Relaxed structures: amorphous SiO2/HfO2 with an oxide layer of 75% Ta and 25% Rb

Each slab has the added oxide between SiO2 below and HfO2 above. Learned potentials melted, quenched and relaxed it. DFT then relaxed only its middle, for up to 12 steps.

A slab (Hf24O112Rb2Si24Ta6), relaxed in r2SCAN:
168
Lattice="10.5 0 0 0 10.5 0 0 0 30" pbc="T T F"
O 9.397 2.346 5.471
O 0.727 4.237 5.505
O 8.346 4.826 5.479
O 1.41 1.772 5.941
Si 9.644 3.925 5.873
O 10.32 10.194 5.962
O 3.377 3.662 6.149
O 6.551 6.678 6.085
Si 10.37 1.303 6.258
Si 1.814 3.294 6.351
O 2.364 9.515 6.466
Si 7.235 5.285 6.595
O 6.019 4.172 6.74
O 4.699 8.564 6.69
Si 0.819 9.331 6.917
O 4.219 6.012 7.01
Si 4.443 4.417 7.133
Si 5.361 7.169 7.077
O 0.429 7.787 7.245
O 9.6 4.135 7.46
Si 3.451 9.07 7.595
O 9.992 1.498 7.839
O 1.483 3.366 7.949
O 7.773 5.666 8.104
O 2.749 7.837 8.432
O 0.869 9.965 8.417
Si 0.24 4.218 8.579
Si 1.226 7.245 8.594
O 5.928 7.349 8.605
O 4.053 10.207 8.597
O 4.112 3.984 8.657
O 0.948 5.666 8.69
Si 10.428 0.563 9.092
Si 7.125 6.514 9.346
O 9.077 10.286 9.511
Si 4.844 0.14 9.937
O 6.478 0.139 9.882
O 9.97 3.695 9.879
O 0.663 7.775 10
Si 3.435 4.29 10.139
O 8.087 7.557 10.146
O 0.76 1.205 10.255
O 4.55 1.686 10.275
O 2.122 3.374 10.382
O 6.636 5.471 10.481
Si 7.962 0.286 10.553
O 3.047 5.772 10.686
O 8.613 1.692 11.08
O 4.15 9.829 11.173
Si 1.464 2.219 11.266
O 6.597 3.01 11.304
Si 9.424 3.091 11.277
O 4.303 3.89 11.448
Si 5.106 2.512 11.556
Si 0.814 8.037 11.568
Si 8.288 8.129 11.669
Si 6.995 4.522 11.758
O 1.567 9.446 11.78
O 7.917 9.717 11.761
O 8.613 4.308 11.962
O 2.528 1.339 12.101
O 0.264 2.828 12.177
O 9.82 7.982 12.158
Si 2.915 10.205 12.163
Si 3.047 6.132 12.323
O 1.644 6.958 12.419
O 4.382 6.926 12.683
O 7.377 7.387 12.736
O 5.002 1.788 12.986
O 6.35 4.952 13.138
O 2.76 5.012 13.523
O 3.362 10.142 13.704
Ta 5.956 6.765 13.913
O 10.151 0 14.198
Rb 10.212 5.392 14.263
Rb 7.332 0.043 14.421
Ta 3.666 1.429 14.373
O 1.907 1.857 14.815
O 5.691 8.459 14.756
O 4.1 3.424 15.143
Si 3.372 4.919 15.06
O 9.855 2.675 15.331
O 4.456 6.086 15.266
Ta 0.31 0.954 15.494
O 6.837 6.402 15.561
O 6.998 2.414 15.78
O 4.592 0.985 15.852
O 2.271 5.043 16.265
O 1.438 10.184 16.503
O 8.906 4.713 16.638
Hf 5.638 7.685 16.617
O 3.711 8.452 16.596
Ta 8.576 2.842 16.734
Hf 5.266 2.745 16.778
O 9.386 0.852 16.953
O 6.241 9.489 17.42
Ta 2.426 9.127 17.692
O 4.407 4.283 17.822
O 6.781 3.436 18.025
O 1.746 7.39 18.129
Hf 2.612 5.417 18.221
O 6.997 6.888 18.268
O 4.711 1.544 18.395
O 9.633 7.31 18.445
Hf 9.306 5.371 18.455
O 0.905 1.718 18.616
O 9.184 3.013 18.604
O 4.344 6.639 18.558
O 7.593 0.919 18.846
Ta 5.915 0.032 18.917
Hf 9.822 0.482 18.954
O 0.674 4.861 18.959
Hf 5.959 5.23 18.969
O 3.816 9.524 19.068
O 0.968 9.624 19.151
O 2.769 4.003 19.768
O 7.911 4.836 19.788
Hf 0.498 7.842 19.927
Hf 7.585 2.771 20.048
Hf 7.849 7.78 20.021
O 9.106 9.305 19.989
Hf 0.952 2.94 20.058
Hf 4.16 2.584 20.166
Hf 4.296 7.876 20.213
O 6.12 9.107 20.159
O 5.707 3.869 20.409
O 5.893 1.352 20.624
O 9.509 1.692 20.614
O 5.912 6.638 20.638
O 2.431 7.03 20.568
O 2.457 1.628 20.695
O 9.45 6.682 20.73
O 0.684 2.691 22.27
O 4.19 2.687 22.267
O 7.69 2.689 22.268
O 0.682 7.942 22.282
O 4.189 7.939 22.28
O 7.691 7.941 22.281
O 0.691 0.163 22.468
O 4.191 0.16 22.465
O 7.692 0.161 22.468
O 0.692 5.415 22.475
O 4.192 5.413 22.471
O 7.693 5.414 22.473
Hf 2.441 1.276 22.751
Hf 5.943 1.275 22.751
Hf 9.441 1.279 22.753
Hf 2.442 6.528 22.765
Hf 5.944 6.527 22.765
Hf 9.441 6.532 22.768
Hf 0.692 3.939 23.857
Hf 4.192 3.938 23.854
Hf 7.693 3.938 23.856
Hf 0.691 9.195 23.863
Hf 4.192 9.194 23.86
Hf 7.692 9.193 23.863
O 2.441 2.646 24.222
O 5.941 2.644 24.223
O 9.44 2.646 24.228
O 2.439 7.899 24.235
O 5.941 7.898 24.236
O 9.439 7.899 24.243
O 2.445 5.086 24.288
O 5.942 5.085 24.287
O 9.443 5.087 24.289
O 2.443 10.341 24.282
O 5.94 10.341 24.283
O 9.442 10.342 24.285

A slab (Hf24O112Rb2Si24Ta6), relaxed in r2SCAN:
168
Lattice="10.5 0 0 0 10.5 0 0 0 30" pbc="T T F"
O 9.19 0.723 5.435
O 6.332 1.3 5.415
O 3.861 0.31 5.578
O 1.359 10.039 5.661
O 3.289 8.157 5.842
O 3.444 5.372 5.994
Si 7.74 1.018 6.189
Si 2.856 9.693 6.224
Si 10.483 0.13 6.306
Si 4.929 1.329 6.268
O 4.402 2.863 6.348
Si 3.821 6.833 6.621
O 5.456 6.79 6.638
Si 3.469 4.04 6.944
O 7.414 4.981 6.908
O 1.947 3.514 6.994
O 8.003 7.577 7.004
O 7.447 10.14 6.971
O 9.841 3.925 7.142
O 0.426 1.409 7.177
O 7.867 2.301 7.176
O 9.927 9.384 7.18
Si 6.879 6.454 7.332
Si 0.567 2.962 7.568
Si 8.284 3.799 7.603
Si 8.409 9.022 7.609
O 5.157 0.792 7.802
O 3.045 9.826 7.854
O 3.082 6.84 8.099
O 3.98 4.497 8.449
O 5.314 8.679 8.622
Si 4.472 10.071 8.628
Rb 10.389 6.534 8.858
O 6.716 6.516 8.952
O 0.556 2.949 9.186
O 8.104 3.951 9.195
O 8.279 9.181 9.201
Si 3.464 5.805 9.281
Si 5.754 7.564 9.753
O 2.082 5.408 9.98
O 4.48 6.669 10.204
O 4.23 10.38 10.201
O 2.06 1.085 10.607
Si 0.893 2.198 10.603
Si 7.794 4.198 10.79
Si 8.003 9.06 10.813
O 6.578 8.272 10.938
O 10.058 1.407 11.001
O 6.29 4.749 11.145
O 9.047 5.18 11.117
O 7.906 0.03 11.44
Si 3.339 0.498 11.448
O 7.822 2.713 11.427
O 9.2 8.154 11.446
Si 1.997 4.848 11.54
O 1.313 3.388 11.607
Si 8.674 1.415 11.825
O 3.575 4.744 11.868
O 4.122 1.703 12.157
O 0.977 5.904 12.183
Si 5.158 4.839 12.349
Ta 9.644 6.567 12.456
O 3.001 9.943 12.628
O 5.313 6.236 13.098
O 5.342 3.596 13.339
O 8.079 6.003 13.264
O 8.978 1.471 13.386
Si 4.399 2.307 13.658
O 3.289 7.66 13.845
Si 2.639 9.147 14.042
O 10.194 6.966 14.212
O 1.043 9.196 14.195
Si 4.658 6.977 14.389
O 3.045 2.659 14.464
O 5.31 1.324 14.558
O 5.714 8.078 14.912
O 9.087 3.841 15.03
Ta 9.228 1.925 15.188
Hf 8.707 5.821 15.167
O 3.265 9.643 15.493
O 0.598 2.043 15.628
O 4.455 5.896 15.593
O 9.412 0.02 15.693
O 8.372 7.999 15.738
Hf 10.378 8.885 15.79
O 7.611 1.752 16.104
O 5.674 3.621 16.231
Ta 2.216 2.68 16.294
O 2.087 4.539 16.285
Ta 5.718 1.731 16.414
O 7.327 5.703 16.578
O 1.917 7.67 16.569
Ta 6.642 8.414 16.596
O 9.991 5.97 16.776
O 3.775 1.723 16.88
Si 2.552 9.182 16.924
O 1.163 9.995 17.033
O 5.844 10.172 16.962
Ta 5.38 5.235 17.183
Hf 1.395 5.966 17.445
O 5.517 7.224 17.546
O 1.486 2.712 18.183
O 8.919 3.333 18.234
Hf 8.644 5.299 18.246
O 7.635 8.69 18.201
O 6.082 1.949 18.346
O 4.06 4.462 18.302
O 3.509 9.189 18.267
O 10.286 8.203 18.564
O 6.701 4.823 18.776
O 0.115 5.211 19.145
Hf 5.229 10.425 19.06
O 2.228 6.518 19.167
Hf 8.911 9.726 19.219
O 9.519 1.24 19.485
Hf 7.65 2.228 19.639
Hf 0.121 3.16 19.591
O 3.995 1.301 19.688
O 7.16 0.249 19.809
Hf 3.755 3.209 19.883
O 8.481 6.308 20.002
Rb 1.605 0.357 20.12
Hf 3.57 7.685 20.132
Hf 0.096 7.199 20.21
O 5.024 6.355 20.389
O 4.982 9.092 20.517
O 1.884 3.432 20.678
O 8.726 3.576 20.745
Hf 6.718 5.552 20.686
O 5.524 3.643 20.755
O 1.748 8.388 20.801
O 9.17 8.705 20.805
O 0.074 2.078 22.383
O 3.57 2.079 22.385
O 7.073 2.079 22.384
O 0.074 7.329 22.388
O 3.571 7.328 22.389
O 7.07 7.33 22.388
O 0.071 4.6 22.576
O 3.572 4.601 22.581
O 7.072 4.601 22.579
O 0.071 9.85 22.579
O 3.575 9.853 22.578
O 7.071 9.85 22.582
Hf 1.821 3.483 22.869
Hf 5.321 3.484 22.869
Hf 8.822 3.483 22.869
Hf 1.823 8.733 22.872
Hf 5.32 8.732 22.875
Hf 8.822 8.733 22.873
Hf 0.072 0.817 23.965
Hf 3.573 0.817 23.966
Hf 7.072 0.816 23.967
Hf 0.072 6.066 23.967
Hf 3.571 6.067 23.97
Hf 7.072 6.067 23.968
O 1.82 2.107 24.341
O 5.323 2.101 24.336
O 8.821 2.103 24.337
O 1.821 7.357 24.344
O 5.319 7.352 24.344
O 8.822 7.354 24.342
O 1.819 4.915 24.395
O 5.323 4.912 24.398
O 8.822 4.913 24.396
O 1.823 10.167 24.395
O 5.321 10.161 24.403
O 8.822 10.163 24.399

A slab (Hf24O112Rb2Si24Ta6), relaxed in r2SCAN:
168
Lattice="10.5 0 0 0 10.5 0 0 0 30" pbc="T T F"
O 3.067 4.83 5.392
O 5.625 4.54 5.512
O 4.667 7.1 5.46
O 2.52 8.545 5.587
O 5.421 1.825 5.773
O 1.335 2.779 5.802
O 0.708 10.421 5.845
Si 4.436 5.567 5.906
O 0.04 7.7 5.922
O 4.965 9.688 5.905
O 9.241 5.176 6.033
Si 4.02 8.399 6.197
O 3.071 0.876 6.293
O 7.597 3.036 6.271
Si 1.106 8.886 6.305
Si 1.522 1.25 6.407
Si 5.995 3.208 6.377
Si 2.011 4.146 6.434
Si 4.64 0.647 6.538
Si 10.241 6.297 6.7
O 1.077 5.396 6.888
Si 8.636 4.002 7.002
O 4.352 5.691 7.527
O 9.753 3.099 7.743
O 2.792 3.655 7.787
O 3.855 8.33 7.826
O 5.402 3.393 7.901
O 1.316 8.785 7.931
O 1.115 1.322 7.952
O 5.012 0.699 8.123
O 9.558 6.74 8.119
O 7.817 4.798 8.158
Si 4.153 4.334 8.386
Si 10.461 2.067 8.761
Si 2.661 8.774 8.849
Si 8.626 5.834 9.088
O 9.218 1.213 9.357
O 2.969 10.142 9.546
Si 4.216 0.656 9.553
O 4.167 4.648 9.938
O 2.472 7.633 9.936
O 3.409 1.977 9.981
O 0.849 2.692 10.031
O 7.507 6.613 10.02
O 9.508 5.471 10.448
O 10.125 9.674 10.649
O 5.182 0.203 10.745
Si 9.066 0.412 10.75
Si 2.14 2.292 10.98
O 7.619 10.265 11.036
Si 3.582 4.795 11.429
Si 8.443 6.383 11.367
O 5.835 8.172 11.426
O 2.26 5.691 11.535
Si 2.257 7.285 11.475
Si 6.184 9.768 11.588
O 2.948 3.388 11.925
O 1.595 1.173 12.037
O 9.471 1.379 12.015
O 8.847 7.836 11.959
Si 10.164 8.752 11.995
O 0.874 7.736 12.066
O 4.774 5.631 12.226
O 3.45 7.871 12.393
Si 4.952 7.253 12.466
O 7.977 5.59 12.68
Si 0.255 0.898 12.963
O 10.371 9.814 13.182
O 6.027 10.07 13.186
O 5.558 7.565 13.935
O 0.334 1.533 14.407
Rb 7.576 2.157 14.426
Ta 8.636 5.68 14.522
Si 5.697 9.11 14.495
O 9.859 4.368 14.589
O 9.6 7.331 14.665
O 6.995 4.971 15.166
O 4.28 9.531 15.156
O 1.447 9.249 15.406
O 6.91 9.225 15.521
Rb 3.648 4.987 15.912
Ta 0.411 7.795 16.032
O 1.005 5.969 16.136
O 9.13 0.241 16.435
Hf 0.378 1.317 16.43
O 1.458 3.137 16.47
O 8.851 5.63 16.648
Ta 0.029 4.331 16.694
Ta 3.103 9.473 16.665
O 9.388 2.764 16.75
O 6.113 1.011 16.868
O 5.752 3.657 17.023
O 2.273 0.575 17.145
O 5.804 6.491 17.143
Ta 7.446 10.272 17.085
Ta 6.973 5.079 17.15
O 2.077 7.937 17.31
O 9.844 8.321 17.399
O 4.318 8.849 17.964
O 7.314 8.796 18.318
O 0.429 1.593 18.598
Hf 5.655 2.445 18.643
O 10.488 4.32 18.57
O 7.595 3.729 18.694
O 7.671 0.999 18.781
O 3.851 3.498 18.764
O 4.169 1.032 18.866
O 7.473 6.255 18.934
O 3.951 6.31 19.041
Hf 5.689 7.508 19.049
Hf 2.372 2.107 19.155
Hf 9.205 2.423 19.249
Hf 9.078 7.604 19.197
O 0.462 6.805 19.252
Hf 2.343 7.496 19.317
O 2 3.814 20.337
O 2.671 9.081 20.255
O 5.748 9.08 20.347
O 5.717 3.789 20.379
Hf 3.907 4.809 20.441
O 8.977 9.029 20.41
Hf 0.403 5.113 20.503
Hf 4.146 10.385 20.543
Hf 7.527 10.369 20.544
Hf 7.444 4.91 20.551
O 9.248 3.836 20.721
O 5.829 1.13 20.931
O 2.542 1.25 20.88
O 8.983 1.278 20.898
O 5.774 6.338 20.86
O 9.12 6.339 20.91
O 2.261 6.247 20.965
O 0.492 5.202 22.6
O 3.99 5.201 22.602
O 7.489 5.202 22.6
O 0.491 10.453 22.598
O 3.99 10.451 22.599
O 7.491 10.452 22.597
O 0.492 2.479 22.793
O 3.992 2.479 22.794
O 7.491 2.478 22.793
O 0.492 7.729 22.794
O 3.991 7.727 22.797
O 7.492 7.728 22.793
Hf 2.241 1.366 23.083
Hf 5.741 1.365 23.082
Hf 9.242 1.366 23.082
Hf 2.24 6.615 23.085
Hf 5.741 6.614 23.085
Hf 9.242 6.615 23.084
Hf 0.492 3.951 24.183
Hf 3.992 3.95 24.184
Hf 7.492 3.95 24.183
Hf 0.492 9.202 24.183
Hf 3.992 9.201 24.184
Hf 7.492 9.201 24.181
O 2.242 2.803 24.608
O 5.742 2.805 24.608
O 9.241 2.803 24.607
O 2.239 5.245 24.56
O 5.741 5.247 24.559
O 9.241 5.244 24.556
O 2.241 8.054 24.609
O 5.743 8.056 24.607
O 9.242 8.054 24.608
O 2.239 10.496 24.557
O 5.742 10.496 24.556
O 9.24 10.495 24.554

A slab (Hf24O112Rb2Si24Ta6), relaxed in r2SCAN:
168
Lattice="10.5 0 0 0 10.5 0 0 0 30" pbc="T T F"
O 4.816 9.271 5.36
O 5.303 1.534 5.486
O 2.946 6.941 5.583
O 7.318 10.379 5.571
O 1.127 8.597 5.674
O 5.71 4.229 5.787
Si 5.718 0.02 5.933
O 1.994 0.681 6.003
O 5.503 6.865 6.068
Si 4.252 7.87 6.076
O 0.053 6.23 6.15
O 3.381 3.003 6.334
O 7.854 5.862 6.286
Si 1.434 7.113 6.269
O 9.991 10.393 6.277
O 0.699 2.908 6.443
Si 5.011 2.874 6.368
Si 1.025 9.971 6.502
Si 8.499 0.38 6.583
O 8.59 2.023 6.561
Si 6.28 5.552 6.574
Si 2.096 2.129 6.759
Si 9.253 5.872 7.118
Si 9.8 2.844 7.29
O 3.852 8.416 7.542
O 5.594 0.103 7.557
O 9.397 4.352 7.657
O 5.571 2.79 7.913
O 1.685 7.072 7.888
O 1.512 9.627 8.032
O 8.112 10.235 8.026
O 6.005 5.307 8.175
O 2.183 1.842 8.364
O 9.069 6.907 8.381
Si 2.499 8.381 8.424
O 10.091 1.973 8.627
Si 6.66 10.375 8.738
Si 5.738 3.947 9.051
O 6.282 8.845 9.219
Si 0.97 1.787 9.47
O 7.091 3.537 9.828
Si 9.271 6.724 10.021
O 2.616 8.41 10.014
O 6.595 0.762 10.109
O 4.587 4.338 10.088
O 0.858 0.39 10.312
O 0.294 7.087 10.519
O 1.059 2.942 10.619
O 8.892 5.263 10.581
Si 6.532 8.039 10.591
O 8.095 7.622 10.674
O 2.789 5.997 10.757
O 5.422 6.865 10.771
Si 1.862 7.306 10.988
O 8.857 0.007 11.061
Si 7.958 4.04 11.098
Si 4.338 5.642 11.054
Si 7.306 0.124 11.454
Si 10.374 0.144 11.603
O 9.059 2.962 11.552
O 6.473 9.227 11.742
Si 0.125 2.925 11.982
Rb 3.519 0.174 12.195
O 6.913 4.247 12.313
O 0.171 9.337 12.431
O 2.125 7.836 12.475
O 0.21 1.403 12.586
O 4.525 5.189 12.578
O 7.228 0.893 12.874
O 0.566 4.026 13.035
O 4.733 2.545 13.062
Si 5.497 3.966 13.127
Ta 0.826 8.294 13.921
O 0.606 6.469 14.104
Ta 7.117 0.311 14.685
O 5.644 4.114 14.724
Ta 1.235 4.717 14.744
O 9.655 8.74 14.787
O 2.497 3.35 14.865
O 7.114 8.935 14.924
O 2.012 9.155 15.037
O 5.515 0.862 15.201
Hf 4.299 2.594 15.261
Si 8.434 8.306 15.743
O 8.348 1.087 15.828
O 2.575 5.841 15.799
O 10.404 4.455 15.954
O 3.084 0.965 16.07
O 8.354 6.75 16.099
Rb 5.603 6.238 16.329
O 0.409 0.149 16.849
Ta 2.205 10.115 16.815
O 0.614 7.401 16.921
O 4.671 3.183 17.074
O 8.396 9.161 17.128
O 3.316 8.414 17.287
Hf 9.756 5.939 17.377
Ta 2.276 6.689 17.456
Ta 9.125 0.583 17.608
O 1.103 5.25 18.158
O 7.405 0.601 18.623
O 9.905 2.015 18.587
O 3.486 5.579 18.621
O 2.684 10.474 18.735
Hf 4.477 3.704 18.918
O 9.255 7.221 18.897
O 5.892 8.61 18.859
O 9.334 4.67 18.963
O 6.044 4.995 18.951
O 9.633 9.983 19.133
O 2.511 2.893 19.227
Hf 0.605 3.578 19.311
Hf 7.87 8.789 19.254
O 2.182 7.616 19.438
Hf 3.979 8.806 19.405
O 4.846 2.068 20.064
Hf 2.565 1.085 20.498
Hf 6.554 1.111 20.499
Hf 9.224 5.969 20.531
Hf 2.741 6.066 20.548
Hf 9.742 0.899 20.626
Hf 6.042 6.054 20.582
O 4.372 7.32 20.745
O 7.615 7.34 20.672
O 8.093 2.136 20.83
O 0.737 2.27 20.853
O 0.8 5.075 20.868
O 4.141 10.136 20.919
O 4.3 4.745 21.008
O 7.835 9.987 20.992
O 0.986 10.281 21.043
O 7.729 4.86 21.11
O 2.592 0.761 22.664
O 6.088 0.757 22.666
O 9.592 0.756 22.67
O 2.594 6.011 22.672
O 6.089 6.007 22.675
O 9.589 6.006 22.674
O 2.586 3.484 22.866
O 6.088 3.483 22.866
O 9.592 3.48 22.865
O 2.588 8.735 22.869
O 6.09 8.73 22.864
O 9.589 8.731 22.861
Hf 0.839 4.595 23.159
Hf 4.338 4.597 23.159
Hf 7.841 4.596 23.157
Hf 0.838 9.847 23.151
Hf 4.34 9.845 23.152
Hf 7.839 9.846 23.151
Hf 6.087 2.009 24.249
Hf 2.589 2.008 24.251
Hf 9.59 2.01 24.252
Hf 2.589 7.261 24.256
Hf 6.09 7.258 24.256
Hf 9.59 7.263 24.253
O 0.847 0.715 24.624
O 4.341 0.715 24.624
O 7.832 0.718 24.622
O 0.845 5.967 24.628
O 4.339 5.964 24.634
O 7.841 5.966 24.63
O 0.837 3.155 24.684
O 4.335 3.155 24.68
O 7.841 3.157 24.677
O 0.835 8.408 24.678
O 4.34 8.404 24.677
O 7.84 8.408 24.677

A slab (Hf24O112Rb2Si24Ta6), relaxed in r2SCAN:
168
Lattice="10.5 0 0 0 10.5 0 0 0 30" pbc="T T F"
O 3.835 1.949 5.455
O 5.42 7.312 5.454
O 4.566 9.791 5.537
O 7.179 9.641 5.615
O 4.214 4.76 5.702
O 2.009 0.063 5.888
O 0.617 8.298 5.945
O 9.753 10.49 5.947
O 2.869 7.014 5.993
Si 5.799 8.831 6.02
Si 3.579 0.453 6.098
O 0.619 5.64 6.081
Si 4.319 6.324 6.197
O 7.817 1.751 6.304
Si 3.627 3.347 6.301
Si 8.202 0.136 6.427
Si 0.658 9.84 6.443
O 2.006 3.444 6.479
Si 1.352 7.005 6.541
O 9.778 3.491 6.589
Si 0.667 4.243 6.911
Si 8.435 2.931 7.289
O 5.976 8.555 7.613
O 3.978 0.544 7.676
O 4.425 3.103 7.697
O 7.401 4.099 7.812
O 4.625 6.351 7.8
O 8.092 10.269 8.022
O 0.725 9.852 8.052
O 1.272 7.04 8.175
Si 4.677 1.736 8.535
O 0.771 4.534 8.51
Si 5.634 7.336 8.626
O 8.822 2.155 8.656
O 6.238 1.427 8.859
Si 7.788 0.97 9.07
O 6.863 6.361 9.076
Si 7.047 4.761 9.28
Si 1.094 5.978 9.366
Si 0.981 8.827 9.434
O 2.601 8.805 9.67
O 3.722 1.733 9.833
O 5.78 4.025 10.044
O 5.081 8.021 9.961
O 2.486 5.628 10.086
O 0.349 7.3 10.146
O 8.291 4.664 10.334
O 0.426 9.902 10.515
O 8.032 0.59 10.629
Si 3.802 8.636 10.741
Si 3.691 1.158 11.342
O 4.221 10.092 11.369
Si 5.298 3.821 11.625
Si 2.931 5.923 11.633
O 3.408 7.467 11.812
O 2.142 1.027 11.882
Si 8.271 4.215 11.895
O 4.706 2.318 12.007
O 8.79 2.717 12.019
O 4.146 4.906 11.967
Si 0.875 10.45 11.967
Si 8.549 1.127 12.081
O 6.702 4.227 12.424
O 1.533 5.642 12.379
O 10.008 0.611 12.536
O 9.328 5.139 12.734
O 1.225 9.185 12.895
O 7.446 0.818 13.218
Si 0.322 5.42 13.418
Rb 7.737 7.407 14.016
O 0.776 4.145 14.299
O 0.138 6.801 14.254
O 5.686 9.82 14.51
Si 6.971 0.282 14.7
Ta 1.188 8.435 14.679
O 2.977 8.356 14.79
O 3.201 5.36 14.987
O 3.934 2.824 15.218
O 5.351 7.177 15.152
O 0.398 9.984 15.334
Rb 9.375 2.497 15.4
O 8.21 10.041 15.36
O 6.45 1.536 15.639
Ta 2.183 3.93 15.669
Ta 4.673 8.867 15.85
O 1.704 2.039 16.169
O 3.446 10.422 16.301
Hf 4.617 5.85 16.38
Ta 5.17 2.623 16.542
O 6.052 4.294 16.451
O 0.773 7.886 16.696
O 8.756 4.844 16.831
O 8.596 7.751 16.78
Hf 9.584 9.597 16.846
O 0.989 4.716 16.941
O 3.591 7.424 17.148
O 5.885 8.788 17.217
O 3.477 4.296 17.282
Ta 2.398 0.921 17.541
Hf 9.938 6.31 17.479
O 8.952 0.879 17.583
O 4.05 1.91 18.031
O 0.888 10.183 18.122
Hf 7.519 4.573 18.349
O 5.984 6.176 18.256
O 6.41 2.619 18.369
Hf 2.161 8.093 18.376
Hf 7.31 8.022 18.6
O 1.464 2.556 18.687
O 3.229 9.894 18.713
O 1.189 6.378 18.808
Hf 2.075 4.525 18.862
O 9.352 8.763 18.902
O 7.107 10.021 18.937
O 8.574 6.205 18.973
Ta 7.765 1.234 19.057
O 8.828 3.186 19.204
O 3.842 4.477 19.889
O 3.789 7.638 19.869
Hf 5.003 2.635 20.121
Hf 10.48 9.842 20.135
Hf 0.029 2.591 20.162
Hf 5.134 6.173 20.161
O 9.175 0.909 20.344
O 1.576 8.625 20.448
O 6.384 4.462 20.471
O 6.517 7.706 20.476
O 3.907 1.085 20.636
O 6.556 1.405 20.627
O 1.048 4.28 20.586
Hf 3.607 9.664 20.603
O 1.184 0.919 20.669
O 5.195 9.736 22.244
O 10.445 9.742 22.247
O 5.193 2.748 22.251
O 10.448 2.733 22.252
O 5.197 6.238 22.251
O 10.452 6.236 22.253
O 7.722 2.742 22.446
O 2.475 6.24 22.447
O 7.727 6.236 22.44
O 2.472 9.741 22.439
O 2.472 2.743 22.451
O 7.719 9.738 22.45
Hf 1.357 0.99 22.733
Hf 6.609 0.99 22.733
Hf 1.359 4.491 22.738
Hf 6.606 4.491 22.736
Hf 1.359 7.991 22.731
Hf 6.608 7.985 22.732
Hf 3.943 2.742 23.837
Hf 9.193 2.737 23.834
Hf 3.944 6.241 23.836
Hf 9.192 6.236 23.834
Hf 3.943 9.74 23.827
Hf 9.195 9.737 23.832
O 5.235 0.992 24.199
O 10.486 0.985 24.206
O 5.237 4.493 24.211
O 10.486 4.486 24.208
O 5.237 7.991 24.203
O 10.486 7.992 24.2
O 2.796 0.989 24.258
O 8.046 0.991 24.26
O 2.795 4.494 24.268
O 8.045 4.491 24.262
O 2.796 7.994 24.258
O 8.046 7.983 24.26
